Relaxed crystal structures

Sr2ZnTeO6 (I4/m), relaxed in r2SCAN+U:
{"group": "I4/m", "cell": {"a": 5.574, "c": 8.085}, "sites": [["Sr", "4d", 0, 0.5, 0.25], ["Zn", "2a", 0, 0, 0], ["Te", "2b", 0, 0, 0.5], ["O", "4e", 0, 0, 0.2617], ["O", "8h", 0.2181, 0.3007, 0]]}

Gd3CuO6 (R-3), relaxed in r2SCAN+U:
{"group": "R-3", "cell": {"a": 9.551, "c": 10.589}, "sites": [["Gd", "18f", 0.044, 0.2673, 0.1963], ["Cu", "3a", 0, 0, 0], ["Cu", "3b", 0, 0, 0.5], ["O", "18f", 0.0309, 0.2029, 0.4025], ["O", "18f", 0.1858, 0.1573, 0.1105]]}
